Relaxed structures from a DFT study of these cases:
- bis(2,4-dimethylpentadienyl)ruthenium adsorbed on a full inhibitor layer of (dimethylamino)trimethylsilane (bound by SiMe3(NMe2) + H* → SiC3H9* + C2H7N; 0.7 per nm²) on methylated amorphous SiO2 (a model of SiOCH), with 2.8 Si-CH3 and 1.4 OH per nm²
- the reaction O-H* + Ru(dmpd)2 → O-Ru(dmpd)* + Hdmpd (Ru(dmpd)2 = bis(2,4-dimethylpentadienyl)ruthenium) at a full inhibitor layer of (dimethylamino)trimethylsilane (bound by SiMe3(NMe2) + H* → SiC3H9* + C2H7N; 0.7 per nm²) on methylated amorphous SiO2 (a model of SiOCH), with 2.8 Si-CH3 and 1.4 OH per nm²
- the reaction O-[C3H9Si]* + Ru(dmpd)2 → O-Ru(dmpd)* + [C3H9Si]dmpd (Ru(dmpd)2 = bis(2,4-dimethylpentadienyl)ruthenium) at a full inhibitor layer of (dimethylamino)trimethylsilane (bound by SiMe3(NMe2) + H* → SiC3H9* + C2H7N; 0.7 per nm²) on methylated amorphous SiO2 (a model of SiOCH), with 2.8 Si-CH3 and 1.4 OH per nm²

They can include metastable forms and reference structures, such as a clean host or a free molecule. Learned potentials proposed many of the starting structures, and made any amorphous part.

A slab (C21H50O56RuSi30), relaxed in r2SCAN+rVV10 with the first 34 atoms held:
158
Lattice="12.0481 0 0 -0.1842 12.0409 0 0 0 30" pbc="T T F"
H 6.495 8.504 6
H 1.397 2.37 6.221
H 5.891 4.253 6.189
H 11.44 11.547 6.236
O 0.269 11.591 6.618
O 0.771 2.226 6.933
O 8.161 3.645 7.092
H 10.633 4.226 7.212
Si 6.606 3.958 7.436
Si 6.571 8.685 7.449
Si 0.771 0.764 7.654
O 7.192 10.182 7.744
H 2.94 4.14 7.884
Si 9.444 3.98 8.027
O 5.941 2.668 8.148
O 7.549 7.546 8.092
O 5.076 8.57 8.086
O 2.237 0.405 8.21
O 6.488 5.182 8.481
O 9.145 0.083 8.704
O 11.695 0.874 8.784
O 9.067 5.368 8.81
O 3.884 10.753 8.875
O 9.703 2.679 8.951
Si 7.654 6.183 8.968
Si 7.948 10.878 9.001
Si 3.326 0.06 9.346
Si 10.2 1.178 9.301
Si 4.285 9.267 9.312
O 8.806 9.659 9.647
O 2.968 8.441 9.835
O 6.863 11.426 10.101
O 5.329 9.28 10.562
O 2.308 11.819 10.685
Si 3.019 4.299 9.33
O 3.018 5.894 9.468
O 4.473 1.163 9.662
Si 5.368 2.513 9.671
O 4.386 3.745 9.99
O 1.804 3.602 10.149
O 7.303 6.463 10.515
Si 2.849 7.023 10.578
O 6.533 2.62 10.816
O 10.327 1.09 10.902
Si 9.201 9.48 11.212
O 1.404 6.789 11.283
O 11.726 3.27 11.534
O 10.679 10.028 11.478
O 4.131 7.034 11.586
Si 1.298 3.32 11.663
O 9.021 7.966 11.715
Si 7.094 11.466 11.716
Si 10.466 2.342 11.919
O 9.036 3.159 11.863
Si 7.677 7.089 11.95
Si 4.97 8.4 11.918
Si 7.58 2.408 12.04
Si 2.001 0.298 12.129
O 7.942 0.843 12.064
O 8.172 10.345 12.098
O 1.963 1.932 12.21
O 0.311 11.836 12.329
O 6.409 7.959 12.516
O 1.691 4.576 12.642
Si 1.161 6.122 12.749
Si 11.427 10.613 12.783
O 5.868 11.272 12.752
O 3.981 9.252 12.87
O 8.016 5.96 13.027
O 0.268 9.364 13.294
O 2.731 11.62 13.258
O 10.759 1.83 13.406
O 11.706 6.123 13.364
O 7.082 2.746 13.547
H 9.228 3.886 13.736
O 1.934 7.182 13.728
O 10.392 11.248 13.875
Si 3.355 10.288 13.951
Si 1.135 8.483 14.339
Si 5.969 11.239 14.418
Si 10.34 0.713 14.496
O 9.187 4.278 14.618
Si 8.515 5.77 14.569
H 7.08 9.104 14.63
H 8.272 10.385 14.811
O 8.795 1.014 14.859
Si 7.392 1.861 14.922
Si 11.309 6.477 14.943
O 2.265 9.504 14.881
O 4.523 10.725 14.95
O 6.247 0.714 14.953
O 9.722 6.809 14.956
C 7.253 10.093 15.055
H 6.257 5.437 15.435
O 0.074 7.852 15.386
C 7.119 6.042 15.719
H 6.814 7.091 15.696
O 11.283 0.898 15.77
H 11.35 4.189 15.847
H 3.931 5.97 15.761
H 0.873 4.994 16.009
C 11.84 5.133 16.082
H 7.152 10.015 16.142
C 7.238 2.777 16.503
H 6.32 3.365 16.541
H 2.569 6.758 16.55
H 8.084 3.428 16.705
C 3.473 6.174 16.735
H 7.376 5.804 16.75
H 3.793 8.755 16.777
H 10.774 10.053 16.947
H 1.502 11.404 16.861
H 11.613 5.402 17.117
H 1.857 1.081 17.229
H 3.192 5.218 17.176
Si 11.538 0.399 17.328
H 7.174 2.026 17.295
H 9.348 10.999 17.387
C 1.326 0.168 17.508
C 4.481 8.319 17.497
C 4.454 6.903 17.616
C 10.412 10.855 17.596
H 5.473 11.225 17.731
H 1.001 7.903 17.851
H 3.759 10.838 17.857
H 9.85 1.928 18.284
H 11.446 2.682 18.27
C 4.73 10.682 18.327
C 5.096 9.225 18.415
C 10.914 1.745 18.452
H 1.149 9.526 18.538
H 1.421 11.964 18.536
C 5.181 6.184 18.62
H 10.498 10.511 18.63
H 4.881 5.146 18.741
H 6.237 6.341 18.777
C 0.943 8.481 18.774
H 1.845 5.969 18.992
H -0.091 8.41 19.127
H 6.753 8.041 19.209
H 4.723 11.133 19.32
C 5.969 8.75 19.434
H 11.045 1.484 19.504
Ru 4.034 7.732 19.597
C 2.212 6.548 19.836
C 1.88 7.932 19.813
H 6.251 9.482 20.186
H 2.209 9.893 20.621
C 2.482 8.846 20.733
H 2.233 5.992 20.762
C 3.592 8.575 21.575
C 4.167 7.269 21.708
H 4.129 10.679 21.669
H 3.56 6.411 21.952
H 5.142 7.251 22.184
C 4.268 9.752 22.226
H 5.336 9.568 22.344
H 3.853 9.895 23.228

A slab (C21H50O56RuSi30), relaxed in r2SCAN+rVV10 with the first 34 atoms held:
158
Lattice="12.0481 0 0 -0.1842 12.0409 0 0 0 30" pbc="T T F"
H 6.495 8.504 6
H 1.397 2.37 6.221
H 5.891 4.253 6.189
H 11.44 11.547 6.236
O 0.269 11.591 6.618
O 0.771 2.226 6.933
O 8.161 3.645 7.092
H 10.633 4.226 7.212
Si 6.606 3.958 7.436
Si 6.571 8.685 7.449
Si 0.771 0.764 7.654
O 7.192 10.182 7.744
H 2.94 4.14 7.884
Si 9.444 3.98 8.027
O 5.941 2.668 8.148
O 7.549 7.546 8.092
O 5.076 8.57 8.086
O 2.237 0.405 8.21
O 6.488 5.182 8.481
O 9.145 0.083 8.704
O 11.695 0.874 8.784
O 9.067 5.368 8.81
O 3.884 10.753 8.875
O 9.703 2.679 8.951
Si 7.654 6.183 8.968
Si 7.948 10.878 9.001
Si 3.326 0.06 9.346
Si 10.2 1.178 9.301
Si 4.285 9.267 9.312
O 8.806 9.659 9.647
O 2.968 8.441 9.835
O 6.863 11.426 10.101
O 5.329 9.28 10.562
O 2.308 11.819 10.685
Si 3.019 4.299 9.331
O 3.025 5.894 9.465
O 4.474 1.162 9.663
Si 5.369 2.513 9.67
O 4.385 3.742 9.991
O 1.803 3.609 10.156
O 7.3 6.468 10.513
Si 2.856 7.022 10.577
O 6.539 2.627 10.81
O 10.325 1.084 10.903
Si 9.198 9.48 11.213
O 1.415 6.789 11.284
O 11.728 3.255 11.544
O 10.674 10.032 11.477
O 4.138 7.034 11.585
Si 1.299 3.319 11.67
O 9.018 7.965 11.721
Si 7.09 11.466 11.716
Si 10.472 2.324 11.934
O 9.045 3.149 11.877
Si 7.673 7.089 11.95
Si 4.972 8.402 11.92
Si 7.58 2.409 12.039
Si 1.999 0.299 12.127
O 7.935 0.844 12.059
O 8.168 10.345 12.098
O 1.971 1.932 12.214
O 0.307 11.844 12.325
O 6.41 7.964 12.521
O 1.679 4.576 12.654
Si 1.156 6.126 12.747
O 5.86 11.273 12.749
Si 11.432 10.612 12.778
O 3.981 9.247 12.877
O 7.995 5.947 13.019
O 11.687 6.151 13.324
O 0.29 9.366 13.262
O 2.725 11.616 13.256
O 10.77 1.809 13.422
O 7.073 2.753 13.541
H 9.23 3.873 13.713
O 1.925 7.173 13.744
O 10.407 11.234 13.886
Si 3.347 10.283 13.953
Si 1.124 8.483 14.335
Si 5.954 11.255 14.415
Si 10.327 0.693 14.511
O 9.19 4.262 14.597
Si 8.506 5.746 14.554
H 7.01 9.105 14.734
H 8.252 10.351 14.725
O 8.772 0.993 14.82
O 6.223 0.732 14.943
Si 7.386 1.86 14.91
Si 11.289 6.491 14.906
O 9.697 6.802 14.935
O 2.253 9.505 14.877
O 4.512 10.734 14.951
C 7.245 10.119 15.061
H 2.222 1.113 15.292
H 6.227 5.462 15.428
O 0.029 7.874 15.357
H 1.58 2.72 15.644
H 11.479 4.163 15.629
C 7.118 6.021 15.717
H 6.866 7.083 15.695
H 4.333 7.737 15.747
O 11.179 0.856 15.842
C 11.837 5.123 16
C 1.833 1.753 16.087
H 0.881 5.11 16.055
H 7.221 10.141 16.154
C 7.264 2.769 16.498
H 6.349 3.361 16.551
H 8.12 3.409 16.689
H 7.377 5.765 16.745
H 2.65 1.916 16.797
C 4.3 7.88 16.833
H 1.119 10.724 16.767
Si 0.367 0.976 16.929
H 11.473 5.263 17.02
H 4.035 8.919 17.026
H 5.304 7.693 17.215
H 7.21 2.013 17.286
H 3.038 4.748 17.53
C 3.325 6.917 17.455
C 0.588 11.3 17.527
H 4.752 5.338 17.571
H 1.837 8.456 17.614
C 3.704 5.573 17.743
C 2.039 7.41 17.833
H 11.722 10.758 17.783
H 11.511 3.014 18.01
C 11.793 2.014 18.342
H 1.218 11.339 18.42
H 11.177 7.504 18.545
H 1.536 4.618 18.582
C 1.125 6.773 18.715
H 10.917 1.552 18.803
H 6.688 6.776 18.995
H 0.509 2.126 19.116
C 1.327 5.452 19.233
C -0.018 7.609 19.225
H 6.307 5.065 19.28
H 0.229 8.671 19.275
Ru 3.128 6.598 19.59
H 3.724 10.053 19.552
C 6.403 6.043 19.753
H 5.451 8.466 19.964
H 0.684 5.189 20.068
H 11.707 7.27 20.209
H 2.12 9.867 20.283
H 7.22 5.973 20.477
C 5.133 6.416 20.472
C 4.775 7.791 20.484
C 3.19 9.747 20.454
H 4.569 4.376 20.676
C 3.498 8.325 20.843
C 4.277 5.38 20.968
H 3.468 10.429 21.263
C 2.522 7.512 21.485
H 1.53 7.949 21.571
H 3.855 5.428 21.96
H 2.788 6.879 22.319

A slab (C7H28O56Si30), relaxed in r2SCAN+rVV10 with the first 34 atoms held:
121
Lattice="12.0481 0 0 -0.1842 12.0409 0 0 0 27.5" pbc="T T F"
H 6.495 8.504 6
H 1.397 2.37 6.221
H 5.891 4.253 6.189
H 11.44 11.547 6.235
O 0.269 11.591 6.618
O 0.771 2.226 6.933
O 8.161 3.645 7.092
H 10.633 4.226 7.212
Si 6.606 3.958 7.436
Si 6.571 8.685 7.449
Si 0.771 0.764 7.654
O 7.192 10.182 7.743
H 2.94 4.14 7.884
Si 9.444 3.98 8.027
O 5.941 2.668 8.148
O 7.549 7.546 8.092
O 5.076 8.57 8.086
O 2.237 0.405 8.21
O 6.488 5.182 8.481
O 9.145 0.083 8.704
O 11.695 0.874 8.784
O 9.067 5.368 8.81
O 3.884 10.753 8.875
O 9.703 2.679 8.951
Si 7.654 6.183 8.968
Si 7.948 10.878 9
Si 3.326 0.06 9.347
Si 10.2 1.178 9.301
Si 4.285 9.267 9.312
O 8.806 9.659 9.647
O 2.968 8.441 9.835
O 6.863 11.426 10.101
O 5.329 9.28 10.562
O 2.308 11.819 10.685
Si 3.018 4.298 9.33
O 3.013 5.893 9.469
O 4.473 1.164 9.662
Si 5.367 2.514 9.67
O 4.386 3.746 9.99
O 1.805 3.599 10.15
O 7.306 6.461 10.517
Si 2.848 7.024 10.58
O 6.534 2.621 10.814
O 10.326 1.089 10.903
Si 9.202 9.48 11.212
O 1.405 6.794 11.29
O 11.726 3.268 11.533
O 10.681 10.025 11.475
O 4.132 7.034 11.585
Si 1.297 3.317 11.664
O 9.019 7.966 11.718
Si 7.094 11.467 11.715
Si 10.467 2.339 11.922
O 9.038 3.158 11.866
Si 4.968 8.402 11.918
Si 7.581 2.409 12.039
Si 7.675 7.091 11.952
Si 2.003 0.295 12.132
O 7.94 0.844 12.065
O 8.174 10.347 12.097
O 1.961 1.929 12.213
O 0.315 11.829 12.333
O 6.407 7.963 12.516
O 1.685 4.575 12.643
O 5.864 11.271 12.744
Si 1.156 6.122 12.753
Si 11.429 10.605 12.782
O 3.978 9.251 12.868
O 8.005 5.967 13.039
O 0.263 9.354 13.296
O 2.735 11.62 13.261
O 10.763 1.827 13.41
O 11.698 6.127 13.362
O 7.083 2.75 13.545
O 1.93 7.173 13.739
H 9.21 3.889 13.756
O 10.392 11.242 13.87
Si 3.354 10.284 13.955
Si 1.133 8.478 14.347
Si 5.966 11.242 14.41
Si 10.341 0.706 14.494
O 9.164 4.283 14.637
Si 8.501 5.778 14.58
H 7.089 9.113 14.627
H 8.277 10.399 14.772
O 6.243 0.718 14.942
O 8.795 1.01 14.853
Si 7.394 1.857 14.915
Si 11.303 6.478 14.943
O 2.262 9.501 14.878
O 4.528 10.718 14.95
O 9.714 6.811 14.964
C 7.265 10.108 15.038
H 6.228 5.484 15.436
O 0.065 7.852 15.391
C 7.1 6.068 15.731
H 6.823 7.123 15.699
O 11.276 0.881 15.778
H 11.425 4.162 15.762
H 0.878 5.057 16.074
C 11.835 5.124 16.068
H 7.185 10.047 16.126
C 7.246 2.771 16.499
H 6.354 3.397 16.519
H 8.117 3.384 16.715
H 10.656 9.984 16.71
H 1.464 11.182 16.73
H 7.354 5.824 16.763
H 11.513 5.329 17.092
H 1.908 0.821 17.203
Si 11.555 0.251 17.286
H 7.136 2.022 17.287
H 9.308 10.931 17.346
C 1.145 11.963 17.424
C 10.375 10.727 17.461
H 9.942 1.761 18.393
H 11.562 2.463 18.386
H 10.52 10.273 18.445
H 1.41 11.635 18.432
C 11.004 1.533 18.518
H 11.155 1.193 19.545

A slab (C21H50O56RuSi30), relaxed in r2SCAN+rVV10 with the first 34 atoms held:
158
Lattice="12.0481 0 0 -0.1842 12.0409 0 0 0 30" pbc="T T F"
H 6.495 8.504 6
H 1.397 2.37 6.221
H 5.891 4.253 6.189
H 11.44 11.547 6.235
O 0.269 11.591 6.618
O 0.771 2.226 6.933
O 8.161 3.645 7.092
H 10.633 4.226 7.212
Si 6.606 3.958 7.436
Si 6.571 8.685 7.449
Si 0.771 0.764 7.654
O 7.192 10.182 7.744
H 2.94 4.14 7.884
Si 9.444 3.98 8.027
O 5.941 2.668 8.148
O 7.549 7.546 8.092
O 5.076 8.57 8.086
O 2.237 0.405 8.21
O 6.488 5.182 8.481
O 9.145 0.083 8.704
O 11.695 0.874 8.784
O 9.067 5.368 8.81
O 3.884 10.753 8.875
O 9.703 2.679 8.951
Si 7.654 6.183 8.968
Si 7.948 10.878 9.001
Si 3.326 0.06 9.346
Si 10.2 1.178 9.301
Si 4.285 9.267 9.312
O 8.806 9.659 9.647
O 2.968 8.441 9.835
O 6.863 11.426 10.101
O 5.329 9.28 10.562
O 2.308 11.819 10.685
Si 3.028 4.281 9.321
O 3.047 5.879 9.443
O 4.472 1.161 9.663
Si 5.368 2.511 9.661
O 4.389 3.74 9.997
O 1.82 3.543 10.114
Si 2.861 7.012 10.543
O 7.331 6.372 10.551
O 6.551 2.638 10.765
O 10.362 1.097 10.903
O 1.397 6.756 11.198
Si 9.174 9.474 11.215
O 11.768 3.266 11.549
O 10.647 10.01 11.539
Si 1.335 3.277 11.638
O 4.123 7.039 11.573
O 9.013 7.943 11.635
O 9.071 3.199 11.714
Si 7.091 11.501 11.727
Si 10.469 2.377 11.901
Si 4.992 8.388 11.919
O 7.954 0.883 12.016
Si 7.637 2.464 11.952
Si 7.713 7.033 11.979
Si 1.967 0.254 12.125
O 8.138 10.342 12.103
O 1.963 1.887 12.224
O 0.279 11.796 12.342
O 6.425 7.923 12.495
O 1.799 4.548 12.568
Si 1.189 6.066 12.65
Si 11.379 10.603 12.845
O 5.884 11.355 12.809
O 4.051 9.235 12.925
O 8.117 6.066 13.2
O 2.66 11.522 13.239
H 4.321 5.438 13.319
O 11.738 5.969 13.251
O 10.696 1.876 13.412
O 7.149 2.874 13.437
O 0.16 9.343 13.441
O 1.92 7.152 13.63
H 5.957 5.2 13.916
O 10.367 11.294 13.922
H 10.044 8.311 13.978
Si 3.315 10.231 13.974
H 4.749 3.926 14.143
C 4.904 5.005 14.132
H 8.428 8.979 14.066
Si 1.082 8.366 14.355
Si 10.228 0.76 14.482
Si 5.836 11.464 14.473
C 9.129 8.326 14.571
O 8.652 0.999 14.738
Si 8.543 6.578 14.741
Si 7.351 1.995 14.809
H 5.273 7.544 14.821
O 6.066 0.995 14.889
Si 11.519 6.041 14.895
O 2.241 9.386 14.88
O 4.408 10.857 14.965
O 9.952 5.797 15.172
H 8.091 10.651 15.17
O 0.072 7.546 15.347
H 1.947 0.39 15.398
C 4.528 5.639 15.43
H 6.813 9.444 15.423
C 7.055 10.507 15.446
H 0.073 3.749 15.516
H 1.508 4.797 15.521
H 9.376 8.768 15.538
C 4.683 7.079 15.61
C 0.445 4.745 15.773
O 7.426 6.274 15.802
O 11.015 1.01 15.855
H 3.838 7.688 15.902
H 8.393 3.691 16.201
H 1.913 1.902 16.297
C 7.503 3.063 16.282
H 11.63 10.139 16.257
C 1.761 0.823 16.382
H 4.351 3.74 16.35
H 6.659 3.741 16.403
C 4.272 4.812 16.527
H 6.925 10.849 16.478
H 0.361 4.876 16.855
Si 0.039 0.453 16.979
H 2.523 0.426 17.058
Ru 5.849 6.322 17.131
H 7.595 2.439 17.174
H 7.648 8.151 17.223
C 11.606 10.669 17.212
H 10.013 7.133 17.259
H 3.276 7.203 17.595
H 10.114 4.379 17.704
H 10.621 10.491 17.652
C 4.193 5.25 17.898
C 6.834 8.106 17.933
H 0.306 10.211 17.863
H 6.236 9.003 18.043
C 3.974 6.621 18.183
C 9.837 7.078 18.337
H 11.901 2.459 18.404
C 11.739 1.389 18.552
H 5.009 3.418 18.709
C 9.698 4.59 18.696
C 8.986 5.899 18.669
H 9.39 8.019 18.652
H 10.821 6.971 18.803
H 10.705 1.248 18.877
H 9.044 3.764 18.974
C 4.292 4.2 18.97
C 7.668 5.976 18.973
C 6.809 7.158 18.961
H 3.318 3.721 19.118
H 3.973 6.886 19.232
H 0.346 1.06 19.362
H 10.546 4.623 19.387
H 7.204 5.07 19.368
H 4.585 4.642 19.923
H 5.34 8.222 20.142
C 6.094 7.444 20.253
H 5.632 6.555 20.687
H 6.84 7.797 20.972

A slab (C14H38O56RuSi30), relaxed in r2SCAN+rVV10 with the first 34 atoms held:
139
Lattice="12.0481 0 0 -0.1842 12.0409 0 0 0 30" pbc="T T F"
H 6.495 8.504 6
H 1.397 2.37 6.221
H 5.891 4.253 6.189
H 11.44 11.547 6.235
O 0.269 11.591 6.618
O 0.771 2.226 6.933
O 8.161 3.645 7.092
H 10.633 4.226 7.212
Si 6.606 3.958 7.436
Si 6.571 8.685 7.449
Si 0.771 0.764 7.654
O 7.192 10.182 7.744
H 2.94 4.14 7.884
Si 9.444 3.98 8.027
O 5.941 2.668 8.148
O 7.549 7.546 8.092
O 5.076 8.57 8.086
O 2.237 0.405 8.21
O 6.488 5.182 8.481
O 9.145 0.083 8.704
O 11.695 0.874 8.784
O 9.067 5.368 8.81
O 3.884 10.753 8.875
O 9.703 2.679 8.951
Si 7.654 6.183 8.968
Si 7.948 10.878 9.001
Si 3.326 0.06 9.346
Si 10.2 1.178 9.301
Si 4.285 9.267 9.312
O 8.806 9.659 9.647
O 2.968 8.441 9.835
O 6.863 11.426 10.101
O 5.329 9.28 10.562
O 2.308 11.819 10.685
Si 3.033 4.283 9.319
O 3.064 5.88 9.433
O 4.474 1.159 9.662
Si 5.368 2.508 9.662
O 4.391 3.737 9.999
O 1.819 3.55 10.108
O 7.314 6.375 10.544
Si 2.871 7.008 10.538
O 6.546 2.624 10.775
O 10.35 1.098 10.904
O 1.407 6.742 11.186
Si 9.184 9.468 11.21
O 11.759 3.273 11.528
O 10.658 9.996 11.537
Si 1.328 3.281 11.629
O 4.134 7.036 11.567
O 9.01 7.936 11.624
O 9.056 3.19 11.729
Si 7.093 11.485 11.729
Si 10.465 2.382 11.897
Si 4.99 8.39 11.919
Si 7.623 2.455 11.971
Si 7.701 7.038 11.967
Si 1.966 0.252 12.127
O 7.934 0.873 12.057
O 8.155 10.34 12.097
O 1.948 1.887 12.212
O 0.282 11.784 12.349
O 6.425 7.932 12.497
O 1.8 4.543 12.566
Si 1.199 6.066 12.644
O 5.892 11.298 12.811
O 4.034 9.226 12.923
Si 11.368 10.602 12.852
O 11.75 5.969 13.245
O 8.11 6.053 13.17
O 2.669 11.539 13.249
O 10.712 1.889 13.405
O 7.122 2.871 13.455
H 5.139 4.707 13.482
O 0.133 9.345 13.475
O 1.92 7.17 13.612
H 4.189 6.197 13.874
O 10.33 11.31 13.896
H 10.074 8.323 13.97
H 8.457 8.994 14.047
Si 3.31 10.232 13.974
H 4.406 2.631 14.277
C 4.626 5.284 14.251
Si 1.077 8.365 14.363
Si 10.261 0.779 14.487
C 9.149 8.327 14.545
Si 5.862 11.397 14.476
Si 8.589 6.577 14.677
O 8.707 1.084 14.823
Si 7.345 1.992 14.828
H 2.733 2.834 14.761
O 6.126 0.922 14.886
Si 11.531 6.023 14.893
O 2.233 9.394 14.877
O 4.418 10.831 14.966
C 3.768 3.017 15.07
O 9.962 5.799 15.139
H 4.146 7.566 15.121
C 3.97 4.492 15.256
H 8.107 10.644 15.255
O 0.094 7.519 15.356
H 6.881 9.369 15.405
H 11.985 3.706 15.461
H 1.432 4.662 15.519
H 9.376 8.728 15.533
C 7.065 10.441 15.471
O 11.143 0.986 15.804
C 0.37 4.666 15.753
O 7.49 6.228 15.769
H 3.953 2.441 15.979
Ru 5.686 5.541 15.999
H 1.987 0.068 16.061
C 4.62 7.297 16.056
H 8.008 3.923 16.215
C 7.296 3.1 16.291
H 6.268 3.501 16.43
H 11.423 10.006 16.365
C 3.625 5.063 16.508
H 5.121 8.136 16.539
H 6.861 10.747 16.503
H 0.266 4.773 16.836
C 1.617 0.506 16.991
H 1.885 1.565 16.986
C 4.012 6.357 16.962
Si 11.824 0.313 17.151
H 7.511 2.542 17.205
H 3.282 4.368 17.271
C 11.13 10.567 17.255
H 10.044 10.475 17.353
H 2.15 0.026 17.815
H 11.582 10.072 18.118
C 3.926 6.652 18.432
H 11.414 2.331 18.515
C 11.185 1.267 18.616
H 2.999 7.193 18.645
H 10.102 1.167 18.709
H 4.752 7.293 18.744
H 3.937 5.743 19.037
H 11.634 0.915 19.549
